Relaxed surfaces of TaRhO4 (I41md)

Miller indices refer to the conventional cell with roughly a = 6.6 Å, c = 6.0 Å. A slab's termination, or an adsorbate's site, needn't be the most stable one. Unless it was free, the lattice is the bulk crystal's, which may come from another functional.

A (100) slab (24 O, 6 Rh and 6 Ta atoms), relaxed in HSE06+D4 with the first 22 atoms held:
36
Lattice="6.0312 0 0 0 6.6811 0 0 0 24.2745" pbc="T T F"
O 1.481 0 6.2
O 4.519 0 6.294
Ta 0.025 0 7.322
O 2.907 2.013 7.447
O 0.07 2.084 7.41
O 0.07 4.597 7.41
O 2.907 4.668 7.447
Rh 4.484 3.341 7.502
Rh 2.981 0 7.559
Ta 1.55 3.341 7.772
O 1.398 0 8.865
O 4.545 0 8.902
O 4.52 3.341 9.469
O 1.577 3.341 9.634
Rh 1.491 0 10.887
Ta 4.614 0 10.887
O 3.048 1.366 10.887
O 5.98 1.354 10.887
Ta 3.249 3.341 10.887
Rh 6.017 3.341 10.887
O 3.048 5.315 10.887
O 5.98 5.327 10.887
O 1.559 3.341 12.099
O 4.529 3.341 12.293
O 4.544 0 12.842
O 1.388 0 12.895
Ta 1.56 3.341 13.962
Rh 2.998 0 14.177
Rh 4.52 3.341 14.21
O 2.936 2.039 14.257
O 0.081 2.098 14.322
O 0.081 4.583 14.322
O 2.936 4.642 14.257
Ta 0.063 0 14.415
O 4.552 0 15.421
O 1.499 0 15.544

A (100) slab with H added as an adsorbate (1 H, 24 O, 6 Rh and 6 Ta atoms, net moment 1 μB), relaxed in HSE06+D4 with the first 22 atoms held:
37
Lattice="6.0312 0 0 0 6.6811 0 0 0 24.2745" pbc="T T F"
O 1.481 0 6.2
O 4.519 0 6.294
Ta 0.025 0 7.322
O 2.907 2.013 7.447
O 0.07 2.084 7.41
O 0.07 4.597 7.41
O 2.907 4.668 7.447
Rh 4.484 3.341 7.502
Rh 2.981 0 7.559
Ta 1.55 3.341 7.772
O 1.398 0 8.865
O 4.545 0 8.902
O 4.52 3.341 9.469
O 1.577 3.341 9.634
Rh 1.491 0 10.887
Ta 4.614 0 10.887
O 3.048 1.366 10.887
O 5.98 1.354 10.887
Ta 3.249 3.341 10.887
Rh 6.017 3.341 10.887
O 3.048 5.315 10.887
O 5.98 5.327 10.887
O 1.552 3.336 12.143
O 4.527 3.338 12.229
O 1.406 0.013 12.916
O 4.56 0.002 12.924
Ta 1.526 3.346 14.01
Rh 2.959 0.007 14.237
Ta 0.131 0.002 14.336
O 2.868 4.666 14.33
O 2.874 2.036 14.359
O 0.073 2.061 14.443
Rh 4.475 3.356 14.385
O 0.078 4.642 14.423
O 1.453 0.02 15.602
O 4.489 6.662 15.555
H 4.33 0.547 16.311
